Relaxed crystal structures

LiBH4 (Cc), relaxed in r2SCAN:
{"group": "Cc", "cell": {"a": 4.093, "b": 7.36, "c": 6.636, "beta": 98.99}, "sites": [["Li", "4a", 0, 0.3596, 0], ["B", "4a", 0.066, 0.329, 0.3774], ["H", "4a", 0.8507, 0.4291, 0.2931], ["H", "4a", 0.2598, 0.29, 0.2616], ["H", "4a", 0.2267, 0.3999, 0.5271], ["H", "4a", 0.9491, 0.1877, 0.4292]]}

LiBH4 (Pmn21), relaxed in r2SCAN:
{"group": "Pmn2_1", "cell": {"a": 4.229, "b": 4.173, "c": 5.792}, "sites": [["Li", "2a", 0, 0.2157, 0], ["B", "2a", 0, 0.794, 0.7483], ["H", "2a", 0, 0.608, 0.5875], ["H", "2a", 0, 0.6604, 0.935], ["H", "4b", 0.2312, -0.0313, 0.7436]]}

LiBH4 (R3m), relaxed in r2SCAN:
{"group": "R3m", "cell": {"a": 4.176, "c": 10.967}, "sites": [["Li", "3a", 0, 0, 0], ["B", "3a", 0, 0, 0.2824], ["H", "3a", 0, 0, 0.1718], ["H", "9b", 0.158, -0.158, 0.32]]}

LiBH4 (P21), relaxed in r2SCAN:
{"group": "P2_1", "cell": {"a": 4.153, "b": 6.688, "c": 4.171, "beta": 120.07}, "sites": [["Li", "2a", 0.9038, 0, 0.6715], ["B", "2a", 0.7822, 0.4366, 0.6507], ["H", "2a", 0.6129, 0.384, 0.803], ["H", "2a", -0.0507, 0.2957, 0.6162], ["H", "2a", 0.0088, 0.5663, 0.8265], ["H", "2a", 0.5759, 0.5048, 0.3442]]}

LiBH4 (P31c), relaxed in r2SCAN:
{"group": "P31c", "cell": {"a": 4.091, "c": 6.777}, "sites": [["Li", "2b", "1/3", "2/3", 0], ["B", "2b", "1/3", "2/3", 0.3504], ["H", "2b", "1/3", "2/3", 0.5291], ["H", "6c", 0.6074, 0.6571, 0.288]]}

LiBH4 (Cmc21), relaxed in r2SCAN:
{"group": "Cmc2_1", "cell": {"a": 4.199, "b": 7.143, "c": 6.793}, "sites": [["Li", "4a", 0, 0.3679, 0], ["B", "4a", 0, 0.3149, 0.4345], ["H", "4a", 0, 0.1523, 0.3843], ["H", "4a", 0, 0.4185, 0.2915], ["H", "8b", 0.2318, 0.3536, 0.5342]]}

LiBH4 (P42/nmc), relaxed in r2SCAN:
{"group": "P4_2/nmc", "origin": 1, "cell": {"a": 4.351, "c": 4.891}, "sites": [["Li", "2b", 0, 0, 0.5], ["B", "2a", 0, 0, 0], ["H", "8g", 0, 0.2314, 0.1399]]}

LiBH4 (Cmc21), relaxed in r2SCAN:
{"group": "Cmc2_1", "cell": {"a": 4.123, "b": 7.617, "c": 6.735}, "sites": [["Li", "4a", 0, 0.2594, 0], ["B", "4a", 0, 0.3778, 0.3444], ["H", "4a", 0, 0.3168, 0.5115], ["H", "4a", 0, 0.5366, 0.3459], ["H", "8b", 0.2402, 0.3287, 0.2552]]}

LiBH4 (Cc), relaxed in r2SCAN:
{"group": "Cc", "cell": {"a": 4.16, "b": 7.22, "c": 6.613, "beta": 93.86}, "sites": [["Li", "4a", 0, 0.3656, 0], ["B", "4a", -0.0033, 0.3148, 0.434], ["H", "4a", 1.0155, 0.1542, 0.3828], ["H", "4a", 0.8989, 0.4104, 0.2904], ["H", "4a", 0.2558, 0.3745, 0.5012], ["H", "4a", 0.8101, 0.3328, 0.5668]]}
